Relaxed structures from a DFT study of Ge on Ir's site at the 1/2⟨110⟩ edge dislocation in Ir (Fm-3m)

They can include metastable forms and reference structures, such as a clean host or a free molecule. Learned potentials proposed many of the starting structures, and made any amorphous part.

The defect in the dipole's cell (GeIr743), relaxed in PBEsol with the first 504 atoms held:
744
Lattice="42.242 0 0 0.0701 26.5451 2.3458 0 0 9.383" pbc="T T T"
Ir 19.674 1.133 0.743
Ir 2.668 1.22 0.73
Ir 16.853 1.278 0.72
Ir 5.489 1.352 0.706
Ir 8.315 1.439 0.677
Ir 11.181 1.449 0.669
Ir 14.026 1.4 0.69
Ir 28.224 7.383 0.734
Ir 30.926 7.353 0.733
Ir 33.63 7.372 0.733
Ir 36.332 7.435 0.734
Ir 25.526 7.457 0.736
Ir 39.026 7.532 0.736
Ir 22.84 7.565 0.741
Ir 41.702 7.654 0.747
Ir 33.708 0.748 0.805
Ir 36.507 0.834 0.788
Ir 39.303 0.955 0.769
Ir 42.103 1.085 0.75
Ir 20.177 7.7 0.76
Ir 2.107 7.796 0.775
Ir 17.555 7.863 0.803
Ir 4.707 7.96 0.83
Ir 7.276 8.044 0.896
Ir 9.841 8.022 0.949
Ir 12.414 8.031 0.931
Ir 14.977 8.009 0.867
Ir 6.8 3.602 1.431
Ir 9.733 3.622 1.377
Ir 12.665 3.618 1.392
Ir 26.747 3.003 1.547
Ir 23.969 3.109 1.533
Ir 37.836 3.08 1.538
Ir 21.181 3.238 1.515
Ir 40.616 3.198 1.523
Ir 1.162 3.329 1.503
Ir 18.383 3.382 1.49
Ir 3.962 3.468 1.474
Ir 15.565 3.534 1.456
Ir 34.949 9.616 1.505
Ir 37.622 9.698 1.511
Ir 40.283 9.813 1.522
Ir 0.686 9.95 1.541
Ir 40.096 16.521 1.542
Ir 29.52 2.937 1.554
Ir 32.292 2.931 1.555
Ir 35.063 2.984 1.55
Ir 18.97 10.005 1.554
Ir 3.313 10.1 1.57
Ir 5.931 10.223 1.606
Ir 13.737 10.248 1.623
Ir 16.351 10.158 1.589
Ir 8.541 10.271 1.633
Ir 11.137 10.272 1.638
Ir 0.492 16.664 1.564
Ir 3.149 16.787 1.577
Ir 5.818 16.881 1.584
Ir 8.494 16.936 1.588
Ir 11.169 16.945 1.59
Ir 13.844 16.908 1.586
Ir 8.284 5.759 2.011
Ir 11.192 5.761 1.983
Ir 14.15 5.728 2.069
Ir 17.116 5.632 2.23
Ir 5.264 5.703 2.182
Ir 30.916 5.138 2.314
Ir 25.435 5.249 2.306
Ir 28.178 5.171 2.312
Ir 33.652 5.159 2.313
Ir 36.393 5.227 2.308
Ir 39.138 5.327 2.3
Ir 22.684 5.359 2.296
Ir 41.892 5.447 2.288
Ir 19.923 5.49 2.277
Ir 2.424 5.579 2.26
Ir 36.253 11.873 2.282
Ir 38.904 11.98 2.296
Ir 41.544 12.115 2.315
Ir 1.937 12.261 2.339
Ir 38.68 18.671 2.3
Ir 41.312 18.822 2.337
Ir 40.864 25.39 2.347
Ir 1.424 25.523 2.329
Ir 4.221 25.648 2.309
Ir 18.241 25.573 2.321
Ir 7.017 25.749 2.291
Ir 15.44 25.696 2.301
Ir 9.823 25.798 2.282
Ir 12.638 25.779 2.285
Ir 17.726 12.317 2.352
Ir 4.569 12.395 2.368
Ir 15.094 12.433 2.383
Ir 7.204 12.476 2.398
Ir 9.835 12.503 2.415
Ir 12.462 12.49 2.409
Ir 1.739 18.95 2.353
Ir 4.428 19.056 2.357
Ir 7.128 19.131 2.358
Ir 15.235 19.091 2.356
Ir 9.832 19.166 2.358
Ir 12.534 19.152 2.358
Ir 38.052 25.254 2.368
Ir 6.901 1.404 3.036
Ir 12.611 1.437 3.022
Ir 9.741 1.451 3.015
Ir 35.109 0.785 3.143
Ir 37.904 0.892 3.124
Ir 40.702 1.019 3.105
Ir 21.08 1.062 3.099
Ir 1.263 1.153 3.086
Ir 18.266 1.205 3.077
Ir 4.078 1.289 3.065
Ir 15.44 1.345 3.052
Ir 26.874 7.415 3.08
Ir 29.575 7.362 3.079
Ir 32.278 7.357 3.079
Ir 34.981 7.399 3.079
Ir 24.181 7.507 3.083
Ir 37.68 7.48 3.08
Ir 21.505 7.63 3.094
Ir 40.367 7.59 3.086
Ir 0.788 7.722 3.104
Ir 18.86 7.777 3.123
Ir 3.413 7.877 3.145
Ir 37.529 14.145 3.074
Ir 40.161 14.284 3.102
Ir 0.554 14.429 3.126
Ir 3.196 14.561 3.144
Ir 16.465 14.604 3.149
Ir 0.226 21.094 3.146
Ir 2.979 21.211 3.135
Ir 5.723 21.307 3.128
Ir 13.938 21.339 3.125
Ir 8.463 21.368 3.123
Ir 11.2 21.38 3.123
Ir 16.264 7.949 3.179
Ir 5.994 8.019 3.209
Ir 13.695 8.034 3.247
Ir 5.849 14.661 3.157
Ir 8.505 14.715 3.168
Ir 11.159 14.723 3.171
Ir 13.813 14.687 3.163
Ir 39.701 20.963 3.17
Ir 8.557 8.041 3.273
Ir 11.129 8.018 3.297
Ir 8.262 3.624 3.741
Ir 11.193 3.619 3.722
Ir 19.783 3.308 3.849
Ir 2.56 3.398 3.836
Ir 5.374 3.54 3.803
Ir 16.979 3.456 3.82
Ir 14.134 3.597 3.773
Ir 33.611 9.59 3.849
Ir 30.906 2.926 3.9
Ir 28.134 2.964 3.897
Ir 33.677 2.951 3.899
Ir 36.449 3.028 3.89
Ir 25.36 3.052 3.886
Ir 39.225 3.137 3.877
Ir 22.576 3.172 3.871
Ir 42.009 3.262 3.859
Ir 36.286 9.652 3.853
Ir 38.954 9.752 3.861
Ir 20.285 9.927 3.886
Ir 41.608 9.879 3.876
Ir 2.001 10.024 3.9
Ir 17.659 10.085 3.916
Ir 4.623 10.17 3.934
Ir 38.783 16.446 3.872
Ir 41.413 16.594 3.9
Ir 1.818 16.728 3.917
Ir 4.482 16.838 3.927
Ir 7.156 16.914 3.933
Ir 9.832 16.946 3.935
Ir 12.507 16.933 3.934
Ir 15.18 16.873 3.929
Ir 40.962 23.214 3.93
Ir 1.507 23.342 3.911
Ir 4.286 23.459 3.897
Ir 7.058 23.548 3.886
Ir 15.374 23.501 3.892
Ir 9.83 23.593 3.882
Ir 12.601 23.575 3.884
Ir 15.043 10.213 3.953
Ir 7.238 10.257 3.968
Ir 9.84 10.274 3.984
Ir 12.435 10.265 3.979
Ir 38.165 23.075 3.957
Ir 9.744 5.763 4.33
Ir 6.777 5.737 4.43
Ir 12.648 5.752 4.35
Ir 15.676 5.691 4.517
Ir 24.061 5.301 4.647
Ir 37.765 5.274 4.65
Ir 21.305 5.423 4.634
Ir 40.514 5.385 4.641
Ir 1.031 5.513 4.623
Ir 3.833 5.646 4.58
Ir 18.526 5.561 4.604
Ir 37.58 11.921 4.634
Ir 5.619 25.703 4.646
Ir 14.04 25.745 4.637
Ir 8.418 25.781 4.63
Ir 11.232 25.798 4.628
Ir 29.547 5.148 4.66
Ir 32.284 5.142 4.66
Ir 26.807 5.205 4.655
Ir 35.022 5.188 4.657
Ir 40.225 12.045 4.651
Ir 0.62 12.187 4.672
Ir 3.253 12.332 4.699
Ir 5.886 12.443 4.729
Ir 16.41 12.382 4.713
Ir 13.778 12.468 4.744
Ir 39.99 18.75 4.668
Ir 0.401 18.888 4.692
Ir 3.081 19.006 4.701
Ir 5.777 19.098 4.703
Ir 13.885 19.127 4.703
Ir 8.48 19.154 4.704
Ir 11.183 19.165 4.704
Ir 36.641 25.188 4.726
Ir 39.46 25.323 4.703
Ir 42.266 25.457 4.684
Ir 2.823 25.587 4.665
Ir 16.84 25.638 4.656
Ir 8.52 12.495 4.755
Ir 11.148 12.501 4.761
Ir 19.675 1.132 5.434
Ir 42.103 1.085 5.442
Ir 2.668 1.22 5.422
Ir 16.853 1.279 5.411
Ir 5.489 1.353 5.398
Ir 8.315 1.439 5.369
Ir 11.181 1.449 5.36
Ir 14.027 1.4 5.381
Ir 28.224 7.383 5.425
Ir 30.926 7.353 5.424
Ir 33.63 7.372 5.425
Ir 36.332 7.435 5.425
Ir 25.526 7.457 5.427
Ir 39.026 7.532 5.428
Ir 22.84 7.565 5.433
Ir 41.702 7.653 5.439
Ir 38.845 14.211 5.434
Ir 33.708 0.748 5.496
Ir 36.507 0.834 5.479
Ir 39.303 0.955 5.46
Ir 20.177 7.7 5.451
Ir 2.107 7.796 5.467
Ir 17.555 7.863 5.494
Ir 4.706 7.96 5.521
Ir 41.478 14.357 5.46
Ir 1.874 14.498 5.481
Ir 4.521 14.617 5.497
Ir 7.177 14.694 5.509
Ir 9.832 14.725 5.517
Ir 12.485 14.711 5.514
Ir 15.139 14.652 5.502
Ir 38.296 20.897 5.538
Ir 41.089 21.03 5.501
Ir 1.604 21.155 5.486
Ir 4.352 21.263 5.477
Ir 7.094 21.343 5.471
Ir 15.309 21.3 5.474
Ir 9.832 21.38 5.468
Ir 12.568 21.366 5.469
Ir 7.276 8.044 5.588
Ir 9.841 8.022 5.641
Ir 12.414 8.031 5.622
Ir 14.977 8.009 5.559
Ir 15.564 3.534 6.148
Ir 6.8 3.602 6.122
Ir 9.733 3.622 6.068
Ir 12.665 3.618 6.084
Ir 29.52 2.937 6.245
Ir 32.292 2.931 6.246
Ir 26.747 3.003 6.238
Ir 35.063 2.984 6.241
Ir 23.969 3.109 6.225
Ir 37.836 3.08 6.229
Ir 21.181 3.238 6.207
Ir 40.616 3.198 6.214
Ir 1.162 3.329 6.194
Ir 18.384 3.381 6.181
Ir 3.962 3.468 6.166
Ir 34.949 9.616 6.197
Ir 37.622 9.698 6.203
Ir 40.283 9.813 6.213
Ir 0.686 9.95 6.232
Ir 18.97 10.005 6.245
Ir 40.096 16.521 6.234
Ir 2.897 23.403 6.249
Ir 16.763 23.449 6.244
Ir 5.673 23.508 6.236
Ir 13.988 23.544 6.232
Ir 8.444 23.577 6.229
Ir 11.215 23.592 6.228
Ir 3.313 10.1 6.262
Ir 5.931 10.223 6.298
Ir 13.737 10.248 6.314
Ir 16.351 10.158 6.28
Ir 8.541 10.271 6.324
Ir 11.137 10.272 6.33
Ir 0.492 16.664 6.256
Ir 3.149 16.787 6.269
Ir 5.818 16.881 6.276
Ir 8.494 16.936 6.28
Ir 11.169 16.945 6.281
Ir 13.844 16.908 6.277
Ir 39.565 23.145 6.288
Ir 0.115 23.28 6.266
Ir 8.284 5.759 6.702
Ir 11.192 5.761 6.675
Ir 14.15 5.728 6.76
Ir 17.116 5.632 6.922
Ir 5.264 5.703 6.873
Ir 30.916 5.138 7.006
Ir 25.435 5.249 6.998
Ir 28.178 5.17 7.004
Ir 33.652 5.159 7.005
Ir 36.393 5.227 7
Ir 39.138 5.327 6.992
Ir 22.684 5.359 6.987
Ir 41.892 5.447 6.98
Ir 19.923 5.49 6.968
Ir 2.424 5.579 6.952
Ir 36.253 11.873 6.973
Ir 38.904 11.98 6.988
Ir 41.544 12.115 7.006
Ir 1.936 12.261 7.031
Ir 17.726 12.317 7.043
Ir 38.68 18.671 6.992
Ir 41.312 18.822 7.029
Ir 1.739 18.95 7.044
Ir 4.428 19.056 7.048
Ir 7.128 19.131 7.049
Ir 15.235 19.091 7.048
Ir 9.832 19.166 7.05
Ir 12.534 19.152 7.049
Ir 40.864 25.39 7.039
Ir 1.424 25.523 7.02
Ir 4.221 25.648 7.001
Ir 18.241 25.573 7.013
Ir 7.017 25.749 6.983
Ir 15.441 25.696 6.992
Ir 9.823 25.798 6.973
Ir 12.638 25.779 6.977
Ir 4.569 12.395 7.059
Ir 15.094 12.433 7.075
Ir 7.204 12.476 7.089
Ir 9.835 12.503 7.106
Ir 12.462 12.49 7.101
Ir 38.052 25.254 7.06
Ir 15.44 1.345 7.743
Ir 6.901 1.405 7.728
Ir 12.611 1.437 7.714
Ir 9.741 1.451 7.706
Ir 35.109 0.785 7.834
Ir 37.904 0.892 7.816
Ir 40.702 1.019 7.797
Ir 21.08 1.062 7.791
Ir 1.264 1.153 7.778
Ir 18.266 1.205 7.769
Ir 4.078 1.289 7.756
Ir 26.874 7.415 7.772
Ir 29.575 7.362 7.77
Ir 32.278 7.357 7.77
Ir 34.981 7.399 7.771
Ir 24.181 7.507 7.775
Ir 37.68 7.48 7.772
Ir 21.505 7.63 7.786
Ir 40.367 7.59 7.777
Ir 0.788 7.722 7.796
Ir 18.86 7.777 7.815
Ir 3.413 7.877 7.837
Ir 37.529 14.145 7.766
Ir 40.161 14.284 7.794
Ir 0.554 14.429 7.817
Ir 3.196 14.561 7.835
Ir 16.465 14.604 7.841
Ir 5.849 14.661 7.849
Ir 0.226 21.094 7.838
Ir 2.979 21.211 7.827
Ir 5.723 21.307 7.819
Ir 13.938 21.339 7.817
Ir 8.463 21.368 7.815
Ir 11.2 21.38 7.814
Ir 16.264 7.949 7.87
Ir 5.994 8.019 7.9
Ir 13.695 8.034 7.938
Ir 8.505 14.715 7.86
Ir 11.159 14.723 7.863
Ir 13.813 14.687 7.855
Ir 39.701 20.963 7.862
Ir 8.558 8.041 7.964
Ir 11.129 8.018 7.988
Ir 8.262 3.625 8.433
Ir 11.194 3.619 8.413
Ir 19.783 3.308 8.541
Ir 2.56 3.398 8.527
Ir 5.374 3.54 8.494
Ir 16.979 3.456 8.511
Ir 14.134 3.597 8.465
Ir 33.611 9.59 8.54
Ir 36.286 9.652 8.545
Ir 30.906 2.926 8.592
Ir 28.134 2.964 8.589
Ir 33.677 2.951 8.591
Ir 36.449 3.028 8.582
Ir 25.359 3.052 8.578
Ir 39.225 3.137 8.568
Ir 22.576 3.172 8.562
Ir 42.009 3.262 8.551
Ir 38.954 9.752 8.553
Ir 20.285 9.927 8.577
Ir 41.608 9.879 8.567
Ir 2.001 10.024 8.591
Ir 17.659 10.085 8.608
Ir 4.623 10.17 8.625
Ir 15.043 10.213 8.644
Ir 38.783 16.446 8.564
Ir 41.413 16.594 8.592
Ir 1.818 16.728 8.609
Ir 4.482 16.838 8.619
Ir 7.156 16.914 8.624
Ir 9.832 16.946 8.627
Ir 12.507 16.933 8.625
Ir 15.18 16.873 8.62
Ir 38.165 23.075 8.649
Ir 40.962 23.214 8.622
Ir 1.507 23.342 8.603
Ir 4.286 23.459 8.588
Ir 7.058 23.548 8.577
Ir 15.374 23.501 8.583
Ir 9.83 23.593 8.574
Ir 12.601 23.575 8.575
Ir 7.238 10.257 8.659
Ir 9.84 10.274 8.675
Ir 12.435 10.265 8.671
Ir 9.744 5.764 9.022
Ir 12.648 5.752 9.041
Ir 6.776 5.737 9.122
Ir 15.676 5.691 9.209
Ir 26.807 5.205 9.347
Ir 35.022 5.188 9.348
Ir 24.061 5.301 9.339
Ir 37.765 5.274 9.342
Ir 21.305 5.423 9.326
Ir 40.515 5.385 9.332
Ir 1.031 5.513 9.315
Ir 3.833 5.646 9.271
Ir 18.526 5.561 9.295
Ir 37.58 11.921 9.326
Ir 40.225 12.045 9.342
Ir 16.84 25.638 9.348
Ir 5.619 25.703 9.337
Ir 14.04 25.745 9.329
Ir 8.418 25.781 9.322
Ir 11.232 25.798 9.319
Ir 29.547 5.148 9.351
Ir 32.284 5.142 9.352
Ir 0.62 12.187 9.363
Ir 3.253 12.332 9.39
Ir 5.886 12.443 9.421
Ir 16.41 12.382 9.404
Ir 8.52 12.495 9.446
Ir 13.777 12.468 9.436
Ir 39.99 18.75 9.36
Ir 0.401 18.888 9.384
Ir 3.081 19.006 9.393
Ir 5.777 19.098 9.395
Ir 13.885 19.127 9.395
Ir 8.48 19.154 9.395
Ir 11.183 19.165 9.395
Ir 36.641 25.188 9.417
Ir 39.46 25.323 9.395
Ir 42.266 25.457 9.375
Ir 2.823 25.587 9.356
Ir 11.148 12.501 9.452
Ir 38.845 14.211 10.126
Ir 41.478 14.357 10.152
Ir 1.874 14.498 10.172
Ir 4.521 14.617 10.188
Ir 7.177 14.694 10.201
Ir 9.832 14.725 10.209
Ir 12.485 14.711 10.206
Ir 15.139 14.652 10.194
Ir 38.296 20.897 10.23
Ir 41.089 21.03 10.192
Ir 1.604 21.155 10.178
Ir 4.352 21.263 10.168
Ir 7.094 21.343 10.162
Ir 15.309 21.3 10.166
Ir 9.832 21.38 10.16
Ir 12.568 21.366 10.161
Ir 2.897 23.403 10.941
Ir 16.763 23.449 10.936
Ir 5.673 23.508 10.928
Ir 13.988 23.544 10.924
Ir 8.444 23.577 10.92
Ir 11.215 23.592 10.92
Ir 39.565 23.145 10.979
Ir 0.115 23.28 10.957
Ir 30.896 0.719 0.808
Ir 28.087 0.76 0.802
Ir 25.286 0.859 0.783
Ir 22.488 0.987 0.762
Ir 32.24 16.254 1.447
Ir 26.925 9.632 1.506
Ir 29.598 9.581 1.502
Ir 32.273 9.577 1.501
Ir 24.257 9.725 1.515
Ir 21.603 9.853 1.53
Ir 27.04 16.281 1.491
Ir 29.636 16.265 1.45
Ir 34.851 16.274 1.471
Ir 24.434 16.399 1.518
Ir 37.469 16.373 1.507
Ir 21.812 16.568 1.549
Ir 19.172 16.71 1.57
Ir 16.514 16.827 1.58
Ir 28.344 18.51 2.126
Ir 30.936 18.509 2.121
Ir 33.52 18.475 2.165
Ir 36.089 18.517 2.237
Ir 28.289 11.82 2.27
Ir 30.942 11.797 2.263
Ir 33.596 11.812 2.269
Ir 25.633 11.891 2.285
Ir 22.988 12.014 2.302
Ir 20.355 12.164 2.324
Ir 25.779 18.501 2.322
Ir 23.227 18.713 2.319
Ir 21.05 25.434 2.341
Ir 20.593 18.866 2.351
Ir 17.924 18.993 2.355
Ir 26.698 25.148 2.392
Ir 29.526 25.074 2.414
Ir 32.407 25.079 2.422
Ir 35.232 25.133 2.394
Ir 23.876 25.278 2.359
Ir 29.631 14.028 3.023
Ir 32.259 14.022 3.022
Ir 34.892 14.054 3.042
Ir 26.687 0.803 3.139
Ir 23.887 0.922 3.119
Ir 27.001 14.06 3.055
Ir 24.369 14.172 3.083
Ir 21.74 14.328 3.111
Ir 19.108 14.479 3.133
Ir 19.433 21.14 3.145
Ir 16.683 21.254 3.133
Ir 29.491 0.735 3.152
Ir 32.306 0.728 3.154
Ir 36.878 20.834 3.23
Ir 25.027 20.858 3.226
Ir 22.198 21.003 3.168
Ir 28.03 20.782 3.4
Ir 30.972 20.763 3.443
Ir 33.875 20.767 3.399
Ir 28.261 9.601 3.85
Ir 30.935 9.574 3.846
Ir 28.352 16.266 3.811
Ir 30.947 16.252 3.793
Ir 33.547 16.254 3.802
Ir 36.162 16.313 3.834
Ir 25.589 9.673 3.857
Ir 22.928 9.786 3.867
Ir 25.739 16.324 3.857
Ir 23.121 16.481 3.884
Ir 20.494 16.64 3.908
Ir 17.845 16.772 3.922
Ir 20.944 23.258 3.926
Ir 18.154 23.391 3.907
Ir 29.502 22.904 4.043
Ir 35.338 22.937 3.994
Ir 26.573 22.954 3.989
Ir 23.742 23.108 3.952
Ir 32.427 22.902 4.056
Ir 29.665 18.512 4.458
Ir 32.243 18.496 4.475
Ir 34.806 18.48 4.545
Ir 29.617 11.802 4.611
Ir 32.269 11.797 4.611
Ir 34.924 11.837 4.621
Ir 24.309 11.947 4.639
Ir 26.961 11.857 4.62
Ir 27.099 18.494 4.552
Ir 24.527 18.621 4.639
Ir 37.381 18.587 4.616
Ir 21.67 12.087 4.659
Ir 19.04 12.242 4.684
Ir 21.918 18.793 4.684
Ir 19.264 18.933 4.696
Ir 16.582 19.046 4.702
Ir 25.281 25.212 4.719
Ir 22.457 25.361 4.698
Ir 19.644 25.505 4.677
Ir 28.11 25.099 4.754
Ir 30.963 25.073 4.767
Ir 33.822 25.094 4.756
Ir 28.318 14.041 5.382
Ir 30.947 14.021 5.364
Ir 33.575 14.031 5.375
Ir 25.683 14.11 5.418
Ir 36.211 14.092 5.403
Ir 23.054 14.251 5.442
Ir 30.9 0.724 5.501
Ir 28.087 0.761 5.493
Ir 25.289 0.858 5.475
Ir 22.486 0.99 5.455
Ir 20.425 14.406 5.469
Ir 17.788 14.546 5.488
Ir 23.602 20.932 5.534
Ir 20.814 21.075 5.501
Ir 18.058 21.2 5.486
Ir 26.523 20.815 5.663
Ir 35.396 20.793 5.659
Ir 29.52 20.771 5.769
Ir 32.404 20.758 5.787
Ir 29.657 16.245 6.148
Ir 32.248 16.25 6.142
Ir 26.925 9.634 6.197
Ir 29.599 9.581 6.193
Ir 32.272 9.579 6.193
Ir 24.256 9.724 6.207
Ir 21.604 9.856 6.222
Ir 27.051 16.29 6.174
Ir 34.854 16.273 6.162
Ir 24.434 16.403 6.217
Ir 37.471 16.373 6.199
Ir 21.815 16.567 6.247
Ir 19.173 16.711 6.262
Ir 16.514 16.827 6.272
Ir 25.16 23.027 6.316
Ir 36.758 23.005 6.318
Ir 22.345 23.185 6.283
Ir 19.549 23.326 6.262
Ir 28.031 22.915 6.37
Ir 30.964 22.91 6.402
Ir 33.895 22.901 6.373
Ir 28.404 18.487 6.792
Ir 30.953 18.505 6.802
Ir 25.847 18.538 6.944
Ir 33.527 18.478 6.854
Ir 36.093 18.518 6.928
Ir 28.287 11.819 6.961
Ir 30.938 11.804 6.957
Ir 33.595 11.814 6.962
Ir 25.636 11.887 6.977
Ir 22.992 12.023 6.996
Ir 20.356 12.165 7.016
Ir 23.255 18.716 7.01
Ir 20.602 18.866 7.034
Ir 17.929 18.994 7.046
Ir 21.05 25.434 7.033
Ir 26.694 25.147 7.081
Ir 29.53 25.083 7.11
Ir 32.401 25.076 7.108
Ir 35.232 25.133 7.086
Ir 23.87 25.285 7.055
Ir 29.633 14.023 7.717
Ir 32.259 14.024 7.715
Ir 27.002 14.072 7.742
Ir 34.892 14.056 7.734
Ir 29.489 0.732 7.843
Ir 32.309 0.731 7.847
Ir 26.687 0.803 7.831
Ir 23.888 0.921 7.81
Ir 24.368 14.167 7.772
Ir 21.741 14.331 7.804
Ir 19.109 14.48 7.824
Ir 19.437 21.139 7.837
Ir 16.682 21.254 7.824
Ir 36.882 20.834 7.921
Ir 24.986 20.857 7.896
Ir 22.201 21.002 7.861
Ir 28.122 20.788 8.087
Ir 30.954 20.761 8.134
Ir 33.876 20.77 8.091
Ir 28.261 9.601 8.541
Ir 30.936 9.574 8.538
Ir 25.589 9.672 8.548
Ir 25.743 16.312 8.542
Ir 28.342 16.264 8.501
Ir 30.942 16.258 8.485
Ir 33.545 16.254 8.494
Ir 36.16 16.316 8.526
Ir 22.927 9.785 8.558
Ir 23.133 16.495 8.577
Ir 20.497 16.641 8.599
Ir 17.846 16.774 8.614
Ir 23.751 23.111 8.649
Ir 20.947 23.258 8.618
Ir 18.155 23.39 8.598
Ir 26.585 22.935 8.68
Ir 32.417 22.901 8.74
Ir 35.341 22.937 8.685
Ir 29.533 22.927 8.76
Ir 29.616 18.521 9.164
Ir 32.222 18.493 9.167
Ir 34.791 18.482 9.235
Ge 27.114 18.58 9.195
Ir 29.615 11.802 9.304
Ir 32.268 11.799 9.303
Ir 34.924 11.838 9.312
Ir 24.309 11.946 9.332
Ir 26.96 11.855 9.314
Ir 24.611 18.637 9.346
Ir 37.376 18.589 9.307
Ir 21.669 12.085 9.35
Ir 19.039 12.241 9.375
Ir 21.943 18.795 9.374
Ir 19.283 18.933 9.389
Ir 16.588 19.046 9.393
Ir 28.104 25.101 9.441
Ir 33.82 25.092 9.445
Ir 25.287 25.209 9.41
Ir 22.456 25.362 9.39
Ir 19.645 25.504 9.368
Ir 30.972 25.082 9.464
Ir 28.317 14.04 10.073
Ir 30.943 14.025 10.057
Ir 33.573 14.034 10.068
Ir 25.685 14.113 10.103
Ir 36.21 14.093 10.095
Ir 23.055 14.249 10.132
Ir 20.426 14.406 10.161
Ir 17.788 14.546 10.179
Ir 23.596 20.931 10.23
Ir 20.816 21.074 10.19
Ir 18.058 21.199 10.175
Ir 26.476 20.759 10.326
Ir 35.396 20.792 10.349
Ir 29.535 20.783 10.48
Ir 32.411 20.755 10.472
Ir 28.005 22.898 11.049
Ir 25.161 23.025 11.005
Ir 36.757 23.004 11.01
Ir 22.343 23.184 10.976
Ir 19.548 23.326 10.954
Ir 30.991 22.911 11.103
Ir 33.892 22.902 11.061
